Relaxed point defects in AlOZnN (P3m1)

Each is one defect in a periodic cell, named by the atoms that it adds and removes. Nearby atoms may have rearranged, and its site needn't be the most stable one. Unless it was free, the lattice is the bulk crystal's, which may come from another functional.

O in place of one Al atom (Al15N16O17Zn16, charge +1), loosely relaxed in r2SCAN:
64
Lattice="7.8385 -2.7153 5.1505 7.8385 -2.7153 -5.1505 1.5677 8.146 5.1505" pbc="T T T"
O 7.818 -0.92 -3.097
Zn 9.404 -1.82 -2.499
Zn 7.832 0.904 -2.499
Zn 6.261 -1.82 -2.44
N 14.229 -4.461 -0.528
N 6.257 -1.82 -0.47
N 9.414 -1.825 -0.512
N 12.535 -1.801 -0.528
N 4.692 0.909 -0.515
N 7.83 0.912 -0.512
N 10.974 0.902 -0.527
N 9.415 3.603 -0.527
Al 12.466 -3.544 0.046
Al 4.692 -0.902 0.013
Al 7.843 -0.907 -0.034
Al 10.962 -0.896 0.001
Al 3.128 1.834 0.019
Al 6.266 1.814 0.001
Al 9.41 1.788 0
Al 7.871 4.416 0.047
O 12.549 -3.634 1.816
O 4.701 -0.9 1.838
O 7.86 -0.898 1.798
O 10.982 -0.907 1.805
O 14.095 -0.904 1.823
O 3.128 1.806 1.816
O 6.262 1.821 1.803
O 9.413 1.811 1.805
O 12.54 1.806 1.819
O 4.705 4.522 1.818
O 7.835 4.531 1.817
O 10.971 4.507 1.823
Zn 6.294 -1.799 2.51
Zn 9.407 -1.814 2.626
Zn 7.842 0.9 2.626
Zn 12.534 -1.809 2.673
Zn 4.701 0.928 2.653
Zn 10.969 0.898 2.66
Zn 14.096 0.898 2.658
Zn 3.131 3.614 2.658
Zn 6.259 3.614 2.675
Zn 9.408 3.606 2.674
Zn 12.533 3.609 2.658
Zn 4.696 6.322 2.675
N 9.524 -1.915 4.534
N 7.808 1.055 4.533
N 10.985 0.908 4.629
N 14.124 0.93 4.627
N 6.271 3.624 4.64
N 9.407 3.603 4.637
N 12.573 3.614 4.627
N 4.707 6.327 4.639
O 7.466 -1.125 5.035
Al 6.234 1.823 5.175
Al 9.425 1.786 5.169
Al 12.547 1.809 5.164
Al 4.696 4.517 5.16
Al 7.84 4.511 5.164
Al 10.978 4.515 5.151
Al 3.131 7.199 5.176
O 9.403 1.801 6.967
O 7.844 4.517 6.989
O 10.982 4.504 6.954
Zn 9.426 3.601 7.804

O in place of one Al atom (Al15N16O17Zn16, charge +3), loosely relaxed in r2SCAN:
64
Lattice="7.8385 -2.7153 5.1505 7.8385 -2.7153 -5.1505 1.5677 8.146 5.1505" pbc="T T T"
O 7.826 -0.923 -3.196
Zn 9.394 -1.828 -2.504
Zn 7.832 0.89 -2.515
Zn 6.282 -1.821 -2.445
N 14.347 -4.481 -0.474
N 6.261 -1.811 -0.476
N 9.4 -1.837 -0.524
N 12.544 -1.81 -0.526
N 4.634 0.899 -0.513
N 7.807 0.901 -0.531
N 10.969 0.887 -0.525
N 9.415 3.583 -0.526
Al 4.682 -0.912 0.016
Al 7.844 -0.907 -0.019
Al 10.96 -0.904 0.006
Al 6.232 1.799 -0.005
Al 9.408 1.764 -0.005
Al 3.107 1.851 0.047
Al 12.457 -3.541 0.072
Al 7.86 4.334 0.063
O 12.566 -3.639 1.828
O 4.705 -0.904 1.847
O 7.858 -0.868 1.825
O 10.961 -0.925 1.814
O 14.086 -0.911 1.84
O 3.11 1.804 1.834
O 6.252 1.819 1.8
O 9.403 1.813 1.801
O 12.54 1.797 1.815
O 4.697 4.525 1.817
O 7.837 4.536 1.817
O 10.98 4.509 1.829
Zn 6.291 -1.814 2.448
Zn 9.405 -1.819 2.629
Zn 7.836 0.923 2.616
Zn 12.524 -1.815 2.681
Zn 4.694 0.925 2.651
Zn 10.966 0.893 2.654
Zn 14.093 0.9 2.662
Zn 3.141 3.61 2.666
Zn 6.246 3.62 2.656
Zn 9.421 3.608 2.651
Zn 12.539 3.595 2.66
Zn 4.702 6.316 2.672
N 7.83 1.288 4.501
N 9.454 -1.911 4.564
N 10.981 0.91 4.626
N 14.111 0.908 4.625
N 6.28 3.641 4.619
N 9.406 3.628 4.61
N 12.593 3.61 4.627
N 4.705 6.319 4.634
O 7.553 -1.155 5.012
Al 9.485 1.834 5.209
Al 12.553 1.803 5.167
Al 6.193 1.86 5.211
Al 4.678 4.515 5.162
Al 7.842 4.521 5.162
Al 11.009 4.507 5.156
Al 3.131 7.159 5.188
O 9.403 1.804 6.986
O 7.849 4.508 6.984
O 10.981 4.513 6.955
Zn 9.432 3.605 7.813

O in place of one Al atom (Al15N16O17Zn16, charge -1), loosely relaxed in r2SCAN:
64
Lattice="7.8385 -2.7153 5.1505 7.8385 -2.7153 -5.1505 1.5677 8.146 5.1505" pbc="T T T"
Zn 9.484 -1.854 -2.492
O 7.839 -0.907 -2.465
Zn 7.84 0.99 -2.493
Zn 6.198 -1.852 -2.448
N 14.088 -4.537 -0.65
N 6.21 -1.846 -0.45
N 9.49 -1.846 -0.483
N 12.554 -1.804 -0.518
N 4.731 0.918 -0.515
N 10.979 0.909 -0.516
N 7.85 0.99 -0.484
N 9.421 3.627 -0.518
Al 7.854 -0.9 -0.284
Al 12.534 -3.587 0.009
Al 4.689 -0.897 0.014
Al 10.989 -0.901 0.023
Al 6.289 1.831 0.019
Al 9.415 1.82 0.023
Al 7.866 4.503 0.01
O 7.849 -0.901 1.681
O 12.545 -3.616 1.801
O 4.664 -0.872 1.822
O 11.004 -0.886 1.824
O 14.092 -0.89 1.808
O 3.155 1.826 1.803
O 6.26 1.832 1.818
O 9.439 1.824 1.824
O 12.55 1.813 1.823
O 4.717 4.532 1.826
O 7.845 4.526 1.801
O 10.98 4.501 1.808
Zn 6.297 -1.796 2.499
Zn 9.349 -1.77 2.624
Zn 7.846 0.833 2.624
Zn 12.545 -1.808 2.675
Zn 4.717 0.928 2.667
Zn 10.978 0.905 2.674
Zn 14.107 0.904 2.67
Zn 3.135 3.619 2.666
Zn 6.281 3.612 2.678
Zn 9.411 3.621 2.674
Zn 12.542 3.617 2.669
Zn 4.701 6.348 2.679
N 9.595 -1.935 4.519
N 7.824 1.122 4.52
N 10.995 0.915 4.637
N 14.12 0.936 4.635
N 6.26 3.635 4.637
N 9.43 3.632 4.634
N 12.573 3.613 4.635
N 4.711 6.315 4.636
O 7.468 -1.118 4.78
Al 10.979 -0.896 5.145
Al 9.417 1.804 5.146
Al 6.265 1.824 5.152
Al 12.551 1.815 5.17
Al 4.705 4.524 5.164
Al 7.841 4.508 5.165
Al 10.999 4.528 5.169
Al 3.148 7.229 5.152
O 9.431 1.817 6.953
O 7.848 4.473 6.973
O 10.987 4.503 6.968
Zn 9.433 3.619 7.817

O in place of one Al atom (Al15N16O17Zn16, charge -3), loosely relaxed in r2SCAN:
64
Lattice="7.8385 -2.7153 5.1505 7.8385 -2.7153 -5.1505 1.5677 8.146 5.1505" pbc="T T T"
Zn 6.252 -1.776 -2.688
Zn 9.537 -1.863 -2.513
O 7.92 -0.87 -2.38
N 13.867 -4.749 -0.719
N 6.216 -1.847 -0.567
N 9.53 -1.834 -0.501
N 12.575 -1.803 -0.531
N 4.762 0.895 -0.514
N 10.999 0.902 -0.535
N 7.878 1.008 -0.498
N 9.443 3.609 -0.528
Al 7.87 -0.902 -0.38
Al 4.708 -0.924 -0.022
Al 11.024 -0.905 0.01
Al 6.295 1.794 0.016
Al 9.448 1.816 0.009
Al 7.846 4.428 -0.024
Al 12.598 -3.598 0.06
O 14.438 -3.88 0.388
O 7.884 -0.887 1.605
O 4.709 -0.903 1.794
O 14.113 -0.908 1.787
O 11.023 -0.847 1.807
O 3.199 1.827 1.79
O 6.268 1.813 1.809
O 9.489 1.836 1.799
O 12.56 1.818 1.832
O 4.739 4.521 1.822
O 7.837 4.459 1.775
O 11.001 4.499 1.804
O 12.367 -3.58 1.869
Zn 6.416 -1.734 2.562
Zn 15.715 -1.689 2.637
Zn 7.886 0.824 2.629
Zn 14.125 0.901 2.645
Zn 3.151 3.617 2.645
Zn 12.537 -1.794 2.682
Zn 9.354 -1.736 2.671
Zn 4.741 0.887 2.664
Zn 10.989 0.916 2.695
Zn 6.297 3.586 2.7
Zn 9.42 3.622 2.678
Zn 12.585 3.63 2.698
Zn 4.632 6.33 2.714
N 9.614 -1.907 4.531
N 7.9 1.202 4.461
N 11.021 0.924 4.646
N 14.097 0.862 4.611
N 9.462 3.692 4.633
N 6.255 3.636 4.654
N 12.554 3.625 4.662
N 4.705 6.294 4.662
Al 10.986 -0.917 5.118
Al 6.341 1.78 5.11
Al 9.428 1.842 5.104
Al 7.846 4.531 5.128
Al 3.161 7.278 5.131
Al 12.577 1.822 5.162
Al 4.715 4.52 5.173
Al 11.017 4.555 5.18
O 9.463 1.847 6.933
O 7.843 4.514 6.947
O 10.954 4.527 6.975
Zn 9.411 3.651 7.811

O in place of one Al atom (Al15N16O17Zn16, charge +2, atomic moments summing to 0.7 μB), loosely relaxed in r2SCAN:
64
Lattice="7.8385 -2.7153 5.1505 7.8385 -2.7153 -5.1505 1.5677 8.146 5.1505" pbc="T T T"
O 7.795 -0.937 -3.145
Zn 9.421 -1.829 -2.51
Zn 7.835 0.916 -2.511
Zn 6.222 -1.84 -2.419
N 14.15 -4.506 -0.466
N 6.263 -1.818 -0.458
N 9.415 -1.817 -0.534
N 12.539 -1.8 -0.521
N 4.712 0.903 -0.51
N 7.844 0.91 -0.535
N 10.995 0.913 -0.532
N 9.416 3.608 -0.521
Al 4.685 -0.899 0.009
Al 7.853 -0.9 -0.035
Al 10.961 -0.876 -0.018
Al 6.27 1.794 -0.007
Al 9.43 1.781 -0.018
Al 3.193 1.851 0.037
Al 12.372 -3.514 0.085
Al 7.848 4.32 0.086
O 12.538 -3.628 1.835
O 4.685 -0.893 1.838
O 7.867 -0.893 1.802
O 10.984 -0.901 1.785
O 14.094 -0.914 1.83
O 3.138 1.813 1.828
O 6.275 1.811 1.797
O 9.42 1.812 1.786
O 12.541 1.807 1.826
O 4.715 4.528 1.815
O 7.833 4.523 1.836
O 10.961 4.509 1.829
Zn 6.28 -1.806 2.394
Zn 9.422 -1.806 2.611
Zn 7.859 0.909 2.612
Zn 12.52 -1.792 2.687
Zn 4.713 0.927 2.659
Zn 10.969 0.898 2.661
Zn 14.087 0.891 2.663
Zn 3.15 3.625 2.659
Zn 6.243 3.6 2.686
Zn 9.414 3.588 2.687
Zn 12.522 3.604 2.663
Zn 4.676 6.314 2.686
N 9.675 -1.971 4.509
N 7.837 1.213 4.509
N 10.994 0.913 4.632
N 14.112 0.907 4.629
N 6.263 3.629 4.644
N 9.409 3.624 4.64
N 12.549 3.617 4.628
N 4.712 6.321 4.643
O 7.35 -1.192 5.03
Al 10.961 4.524 5.144
Al 9.474 1.835 5.187
Al 12.553 1.814 5.166
Al 6.218 1.851 5.191
Al 4.708 4.527 5.167
Al 7.835 4.502 5.16
Al 3.147 7.169 5.19
O 10.979 4.519 6.947
O 9.412 1.804 6.978
O 7.841 4.501 6.99
Zn 9.429 3.611 7.808

O in place of one Al atom (Al15N16O17Zn16, charge -2, atomic moments summing to 0.8 μB), loosely relaxed in r2SCAN:
64
Lattice="7.8385 -2.7153 5.1505 7.8385 -2.7153 -5.1505 1.5677 8.146 5.1505" pbc="T T T"
Zn 6.237 -1.772 -2.607
Zn 9.527 -1.859 -2.511
Zn 7.869 1.023 -2.486
O 7.902 -0.874 -2.391
N 13.927 -4.665 -0.687
N 6.216 -1.854 -0.533
N 9.502 -1.853 -0.495
N 12.532 -1.796 -0.549
N 4.774 0.903 -0.507
N 10.994 0.903 -0.525
N 7.88 1.002 -0.48
N 9.451 3.614 -0.521
Al 7.863 -0.905 -0.362
Al 12.568 -3.583 0.03
Al 4.707 -0.919 -0.011
Al 10.991 -0.905 0.01
Al 6.307 1.813 0.024
Al 9.447 1.821 0.023
Al 7.875 4.466 -0.021
O 14.507 -3.682 0.25
O 7.875 -0.901 1.638
O 12.421 -3.614 1.84
O 4.703 -0.893 1.802
O 11.022 -0.866 1.807
O 14.107 -0.925 1.798
O 3.185 1.832 1.787
O 6.286 1.829 1.826
O 9.468 1.834 1.825
O 12.569 1.806 1.824
O 4.734 4.519 1.82
O 7.855 4.522 1.776
O 11.008 4.503 1.799
Zn 6.376 -1.769 2.536
Zn 7.881 0.812 2.589
Zn 4.728 0.908 2.648
Zn 9.367 -1.765 2.655
Zn 12.528 -1.817 2.687
Zn 11 0.905 2.68
Zn 14.121 0.886 2.655
Zn 3.153 3.613 2.656
Zn 6.304 3.621 2.683
Zn 9.43 3.647 2.66
Zn 12.581 3.621 2.683
Zn 4.651 6.329 2.705
N 9.608 -1.898 4.523
N 7.874 1.166 4.471
N 11.027 0.912 4.637
N 14.124 0.895 4.621
N 6.274 3.597 4.642
N 9.429 3.641 4.623
N 12.548 3.621 4.647
N 4.716 6.288 4.655
Al 10.993 -0.925 5.117
Al 6.271 1.757 5.139
Al 9.463 1.816 5.133
Al 7.839 4.52 5.142
Al 3.171 7.279 5.127
Al 12.58 1.823 5.16
Al 4.724 4.506 5.165
Al 10.998 4.53 5.168
O 9.451 1.827 6.94
O 7.845 4.495 6.959
O 10.961 4.504 6.963
Zn 9.423 3.637 7.818

N in place of one Zn atom (Al16N17O16Zn15, charge +1), loosely relaxed in r2SCAN:
64
Lattice="7.8385 -2.7153 5.1505 7.8385 -2.7153 -5.1505 1.5677 8.146 5.1505" pbc="T T T"
O 7.695 -0.818 -3.344
Zn 6.282 -1.816 -2.513
Zn 7.847 0.904 -2.511
N 9.423 -1.793 -2.068
N 9.443 -1.743 -0.907
N 14.11 -4.533 -0.522
N 6.238 -1.825 -0.533
N 12.569 -1.823 -0.531
N 4.708 0.902 -0.528
N 7.833 0.935 -0.534
N 10.976 0.942 -0.53
N 9.4 3.624 -0.524
Al 12.561 -3.629 0.014
Al 4.655 -0.898 -0.001
Al 3.136 1.81 0.04
Al 6.247 1.846 0
Al 9.403 1.832 0.016
Al 7.843 4.527 0.008
Al 7.557 -0.746 0.077
Al 11.24 -0.748 0.075
O 12.517 -3.611 1.81
O 4.729 -0.915 1.806
O 7.867 -0.938 1.783
O 10.948 -0.92 1.788
O 14.096 -0.885 1.802
O 6.298 1.793 1.803
O 9.395 1.78 1.812
O 12.554 1.785 1.803
O 3.281 1.898 1.805
O 10.976 4.334 1.796
O 7.82 4.516 1.816
O 4.703 4.561 1.801
Zn 4.697 0.902 2.641
Zn 3.132 3.622 2.642
Zn 6.253 3.61 2.646
Zn 9.406 3.633 2.637
Zn 12.543 3.631 2.64
Zn 6.262 -1.837 2.682
Zn 9.415 -1.805 2.715
Zn 12.569 -1.822 2.667
Zn 7.848 0.91 2.667
Zn 10.974 0.938 2.667
Zn 14.116 0.908 2.651
Zn 4.721 6.343 2.666
N 7.841 0.884 4.614
N 10.974 0.911 4.622
N 14.121 0.911 4.616
N 6.26 3.613 4.616
N 9.374 3.596 4.617
N 12.568 3.602 4.617
N 4.689 6.348 4.613
N 9.409 -1.809 4.66
Al 12.562 1.769 5.149
Al 7.837 -0.918 5.196
Al 6.312 1.806 5.15
Al 9.387 1.761 5.151
Al 10.97 4.179 5.236
Al 7.817 4.514 5.152
Al 4.723 4.564 5.151
Al 3.125 7.244 5.193
O 7.843 4.529 6.95
O 10.962 4.565 6.934
O 9.411 1.839 6.956
Zn 9.376 3.626 7.833

N in place of one Zn atom (Al16N17O16Zn15, charge +3), loosely relaxed in r2SCAN:
64
Lattice="7.8385 -2.7153 5.1505 7.8385 -2.7153 -5.1505 1.5677 8.146 5.1505" pbc="T T T"
O 8.291 -1.041 -2.996
Zn 6.156 -1.945 -2.437
N 9.403 -1.276 -2.317
N 9.402 -1.482 -1.043
N 14.14 -4.534 -0.491
N 6.247 -1.828 -0.521
N 12.557 -1.836 -0.516
N 4.671 0.907 -0.481
N 10.975 0.95 -0.51
N 7.819 0.951 -0.502
N 9.407 3.615 -0.532
Al 12.565 -3.64 0.018
Al 4.674 -0.918 0.013
Al 7.703 -0.826 -0.048
Al 11.105 -0.822 -0.047
Al 6.235 1.832 0.028
Al 9.402 1.836 0.048
Al 7.846 4.501 0.002
O 7.874 -0.941 1.727
O 10.938 -0.938 1.728
O 12.595 -3.623 1.825
O 4.72 -0.929 1.818
O 14.096 -0.94 1.824
O 6.219 1.782 1.836
O 9.387 1.789 1.845
O 12.537 1.786 1.825
O 4.708 4.51 1.801
O 7.827 4.503 1.81
O 10.98 4.464 1.794
O 2.677 1.678 2.162
Zn 9.408 -1.829 2.617
Zn 7.841 0.887 2.644
Zn 10.969 0.902 2.641
Zn 12.501 3.638 2.625
Zn 9.448 3.655 2.625
Zn 6.288 -1.842 2.655
Zn 12.518 -1.813 2.664
Zn 15.671 -1.555 2.739
Zn 4.807 0.772 2.718
Zn 14.093 0.925 2.657
Zn 6.273 3.586 2.684
Zn 3.152 3.861 2.73
Zn 4.729 6.349 2.655
N 9.406 -1.856 4.583
N 7.836 0.858 4.649
N 14.119 0.894 4.621
N 6.274 3.596 4.644
N 9.382 3.592 4.605
N 12.583 3.591 4.607
N 4.709 6.326 4.604
N 10.967 0.876 4.651
Al 7.881 -0.947 5.011
Al 10.924 -0.934 5.001
Al 9.388 1.776 5.143
Al 12.567 1.766 5.139
Al 6.283 1.796 5.166
Al 10.982 4.227 5.159
Al 4.732 4.54 5.173
Al 7.83 4.505 5.167
Al 3.14 7.2 5.182
O 10.995 4.544 6.885
O 9.41 1.825 6.955
O 7.846 4.513 6.969
Zn 9.415 3.676 7.826

N in place of one Zn atom (Al16N17O16Zn15, charge -3), loosely relaxed in r2SCAN:
64
Lattice="7.8385 -2.7153 5.1505 7.8385 -2.7153 -5.1505 1.5677 8.146 5.1505" pbc="T T T"
O 7.67 -0.811 -3.44
Zn 6.343 -1.768 -2.479
Zn 7.881 0.826 -2.501
N 9.411 -2.54 -1.662
N 14.105 -4.55 -0.557
N 4.713 0.89 -0.57
N 9.359 3.592 -0.636
N 6.261 -1.822 -0.507
N 12.555 -1.815 -0.502
N 7.822 0.886 -0.539
N 10.978 0.92 -0.537
N 9.416 -1.778 -0.306
Al 12.563 -3.642 0.025
Al 4.681 -0.909 -0.028
Al 7.817 -0.904 0.027
Al 11.001 -0.875 0.036
Al 6.266 1.787 -0.003
Al 9.396 1.813 0.005
O 10.968 3.89 1.534
O 3.315 1.922 1.692
O 12.563 -3.601 1.822
O 4.675 -0.863 1.781
O 7.791 -0.933 1.834
O 10.989 -0.878 1.84
O 14.152 -0.889 1.802
O 9.346 1.69 1.76
O 12.606 1.703 1.764
O 6.275 1.786 1.801
O 4.718 4.482 1.806
O 7.848 4.55 1.79
Zn 6.184 -1.804 2.643
Zn 9.413 -1.829 2.615
Zn 12.571 -1.778 2.623
Zn 7.851 0.916 2.648
Zn 10.976 1.092 2.605
Zn 6.314 3.603 2.629
Zn 4.729 6.299 2.575
Zn 14.079 0.916 2.681
Zn 4.628 0.959 2.671
Zn 3.11 3.548 2.655
Zn 9.592 4.26 2.812
Zn 12.35 4.257 2.808
N 4.744 6.313 4.519
N 9.411 -1.855 4.604
N 7.836 0.878 4.595
N 10.97 0.91 4.573
N 14.112 0.875 4.644
N 6.273 3.605 4.594
N 9.355 3.579 4.719
N 12.597 3.575 4.718
Al 7.841 -0.934 5.136
Al 10.977 -0.909 5.117
Al 9.397 1.783 5.117
Al 12.543 1.783 5.146
Al 15.686 1.792 5.131
Al 10.978 4.501 5.112
Al 3.132 7.153 5.054
Al 6.296 1.803 5.15
Al 4.711 4.536 5.155
Al 7.821 4.505 5.162
O 9.412 1.766 6.932
O 7.794 4.54 6.96
O 10.969 4.479 6.964
Zn 9.369 3.587 7.72

N in place of one Zn atom (Al16N17O16Zn15, charge +2, atomic moments summing to 0.8 μB), loosely relaxed in r2SCAN:
64
Lattice="7.8385 -2.7153 5.1505 7.8385 -2.7153 -5.1505 1.5677 8.146 5.1505" pbc="T T T"
O 8.262 -1.014 -2.984
Zn 6.21 -1.918 -2.453
Zn 7.869 1.065 -2.43
N 9.409 -1.513 -2.347
N 9.409 -1.649 -0.958
N 9.401 3.62 -0.56
N 14.149 -4.518 -0.478
N 6.262 -1.815 -0.524
N 12.553 -1.824 -0.51
N 4.663 0.912 -0.465
N 10.97 0.947 -0.508
N 7.814 0.952 -0.498
Al 7.756 -0.836 -0.059
Al 11.057 -0.837 -0.056
Al 12.562 -3.63 0.021
Al 4.685 -0.919 0.006
Al 6.236 1.836 0.032
Al 9.397 1.837 0.035
Al 7.842 4.51 -0.007
O 7.878 -0.931 1.734
O 10.94 -0.931 1.736
O 12.603 -3.616 1.831
O 14.113 -0.955 1.836
O 4.718 -0.927 1.816
O 6.204 1.785 1.845
O 9.371 1.779 1.84
O 12.547 1.765 1.82
O 10.985 4.369 1.768
O 4.686 4.511 1.809
O 7.827 4.508 1.803
O 2.72 1.698 2.168
Zn 9.411 -1.813 2.644
Zn 10.965 0.897 2.647
Zn 9.431 3.634 2.629
Zn 12.524 3.605 2.635
Zn 4.696 6.366 2.619
Zn 6.301 -1.816 2.663
Zn 12.512 -1.8 2.678
Zn 4.736 0.799 2.708
Zn 7.822 0.88 2.664
Zn 14.113 0.905 2.66
Zn 6.261 3.603 2.677
Zn 3.117 3.785 2.713
N 9.411 -1.856 4.616
N 14.105 0.908 4.63
N 6.278 3.602 4.642
N 9.396 3.626 4.599
N 12.572 3.616 4.611
N 4.716 6.326 4.583
N 7.846 0.865 4.673
N 10.96 0.879 4.661
Al 10.984 4.458 5.032
Al 7.895 -0.943 5.095
Al 10.919 -0.928 5.087
Al 9.402 1.82 5.145
Al 12.546 1.8 5.145
Al 6.281 1.8 5.174
Al 4.724 4.534 5.163
Al 7.834 4.517 5.161
Al 3.14 7.186 5.162
O 10.997 4.604 6.826
O 9.41 1.852 6.952
O 7.84 4.535 6.967
Zn 9.441 3.694 7.78

N in place of one Al atom (Al15N17O16Zn16, charge +2), loosely relaxed in r2SCAN:
64
Lattice="7.8385 -2.7153 5.1505 7.8385 -2.7153 -5.1505 1.5677 8.146 5.1505" pbc="T T T"
O 7.833 -0.91 -3.172
Zn 6.307 -1.791 -2.451
Zn 9.364 -1.787 -2.46
Zn 7.838 0.856 -2.461
N 6.239 -1.829 -0.473
N 9.405 -1.839 -0.479
N 12.53 -1.797 -0.535
N 4.637 0.933 -0.506
N 7.812 0.914 -0.482
N 10.973 0.905 -0.505
N 9.415 3.601 -0.534
Al 12.576 -3.541 0.034
Al 4.685 -0.889 0.022
Al 7.824 -0.915 -0.035
Al 10.959 -0.903 0.014
Al 6.258 1.847 0.006
Al 9.398 1.794 0.014
Al 7.926 4.513 0.032
O 12.573 -3.626 1.809
O 4.712 -0.887 1.844
O 7.842 -0.904 1.799
O 10.981 -0.914 1.842
O 14.129 -0.917 1.814
O 3.097 1.808 1.804
O 6.259 1.827 1.829
O 9.403 1.819 1.841
O 12.565 1.823 1.807
O 4.7 4.523 1.826
O 10.975 4.548 1.814
O 7.851 4.554 1.808
Zn 6.285 -1.805 2.539
Zn 9.394 -1.821 2.527
Zn 7.826 0.897 2.535
Zn 4.669 0.937 2.648
Zn 11.004 0.922 2.642
Zn 12.566 -1.821 2.678
Zn 14.116 0.898 2.657
Zn 3.129 3.615 2.679
Zn 6.284 3.648 2.665
Zn 9.41 3.644 2.676
Zn 12.54 3.629 2.657
Zn 4.734 6.332 2.666
N 6.645 -1.595 4.633
N 9.05 -1.597 4.632
N 7.847 0.486 4.631
N 11.015 0.927 4.612
N 14.167 0.973 4.631
N 9.397 3.544 4.644
N 6.302 3.56 4.635
N 12.629 3.635 4.631
N 4.666 6.39 4.636
N 7.846 -0.905 4.749
Al 10.95 -0.82 5.181
Al 9.467 1.741 5.18
Al 6.217 1.762 5.188
Al 12.585 1.834 5.168
Al 4.709 4.528 5.15
Al 7.846 4.501 5.172
Al 10.997 4.493 5.156
Al 3.068 7.221 5.187
O 9.386 1.775 6.954
O 7.86 4.521 6.994
O 10.983 4.502 6.979
Zn 9.417 3.571 7.8

N in place of one Al atom (Al15N17O16Zn16, charge -2), loosely relaxed in r2SCAN:
64
Lattice="7.8385 -2.7153 5.1505 7.8385 -2.7153 -5.1505 1.5677 8.146 5.1505" pbc="T T T"
Zn 6.197 -1.859 -2.472
Zn 9.485 -1.855 -2.527
O 7.838 -0.907 -2.414
N 14.06 -4.562 -0.67
N 6.197 -1.853 -0.466
N 9.502 -1.835 -0.507
N 12.56 -1.804 -0.509
N 4.756 0.922 -0.515
N 10.98 0.908 -0.511
N 7.859 0.994 -0.507
N 9.422 3.625 -0.511
Al 7.851 -0.902 -0.331
Al 12.545 -3.601 0.006
Al 4.681 -0.893 0
Al 10.99 -0.903 0.028
Al 6.305 1.822 0.022
Al 9.412 1.816 0.025
Al 7.859 4.509 0.005
O 7.831 -0.911 1.638
O 12.544 -3.611 1.801
O 4.648 -0.856 1.806
O 10.985 -0.884 1.826
O 14.078 -0.882 1.813
O 3.171 1.837 1.806
O 6.27 1.819 1.819
O 9.433 1.805 1.822
O 12.544 1.812 1.833
O 4.73 4.54 1.832
O 7.85 4.513 1.802
O 10.98 4.482 1.814
Zn 6.28 -1.808 2.482
Zn 15.682 -1.722 2.623
Zn 12.524 -1.797 2.679
Zn 9.283 -1.737 2.698
Zn 7.842 0.764 2.695
Zn 4.726 0.93 2.675
Zn 10.965 0.898 2.685
Zn 14.111 0.911 2.678
Zn 3.147 3.624 2.671
Zn 6.289 3.59 2.688
Zn 9.41 3.591 2.682
Zn 12.551 3.618 2.681
Zn 4.691 6.365 2.686
N 9.638 -1.956 4.548
N 7.835 1.203 4.538
N 11.003 0.921 4.647
N 14.119 0.925 4.642
N 12.567 3.618 4.644
N 6.243 3.651 4.642
N 9.455 3.662 4.637
N 4.711 6.298 4.641
N 7.434 -1.139 4.698
Al 10.984 -0.908 5.14
Al 6.284 1.837 5.149
Al 9.413 1.826 5.139
Al 12.558 1.818 5.177
Al 4.702 4.526 5.171
Al 7.842 4.5 5.15
Al 11.006 4.553 5.175
Al 3.16 7.237 5.151
O 9.451 1.826 6.957
O 7.853 4.449 6.956
O 10.986 4.52 6.973
Zn 9.441 3.627 7.824

N in place of one Al atom (Al15N17O16Zn16, charge -4), loosely relaxed in r2SCAN:
64
Lattice="7.8385 -2.7153 5.1505 7.8385 -2.7153 -5.1505 1.5677 8.146 5.1505" pbc="T T T"
Zn 6.16 -1.888 -2.61
Zn 9.515 -1.876 -2.584
O 7.829 -0.952 -2.433
N 6.156 -1.924 -0.599
N 9.501 -1.884 -0.584
N 12.527 -1.841 -0.465
N 4.76 0.839 -0.523
N 10.996 0.856 -0.539
N 7.87 0.959 -0.466
N 9.416 3.626 -0.541
N 13.836 -4.691 -0.432
Al 7.824 -1 -0.392
Al 6.253 1.801 -0.066
Al 9.471 1.834 -0.083
Al 12.474 -3.665 0.044
Al 4.704 -0.969 0.031
Al 10.948 -0.945 0.036
Al 3.191 1.752 0.039
Al 7.822 4.484 -0.002
O 7.812 -1.11 1.454
O 6.138 1.906 1.72
O 9.591 1.915 1.702
O 12.439 -3.604 1.849
O 4.712 -0.887 1.835
O 10.934 -0.856 1.831
O 3.228 1.829 1.847
O 12.534 1.783 1.845
O 7.845 4.401 1.82
O 10.998 4.443 1.839
O 4.747 4.557 1.839
O 14.026 -0.89 1.898
Zn 7.873 0.9 1.935
Zn 15.685 -1.787 2.508
Zn 12.421 -1.814 2.689
Zn 4.787 0.881 2.722
Zn 10.936 0.9 2.723
Zn 14.139 0.966 2.685
Zn 3.191 3.621 2.659
Zn 6.272 3.589 2.715
Zn 9.428 3.599 2.711
Zn 12.619 3.604 2.691
Zn 4.615 6.391 2.735
Zn 9.111 -1.356 2.999
Zn 6.57 -1.29 3.06
N 7.846 0.208 3.672
N 14.08 0.861 4.622
N 12.466 3.59 4.646
N 9.686 -1.99 4.676
N 11.007 0.88 4.688
N 6.246 3.538 4.665
N 9.406 3.596 4.66
N 4.708 6.228 4.683
N 7.859 0.92 4.953
Al 6.26 1.735 5.241
Al 9.434 1.781 5.234
Al 12.568 1.81 5.179
Al 4.708 4.455 5.193
Al 7.812 4.484 5.174
Al 10.956 4.533 5.197
Al 3.161 7.203 5.175
O 7.812 4.434 6.938
O 9.483 1.869 7.046
O 10.977 4.517 6.972
Zn 9.399 3.785 7.813
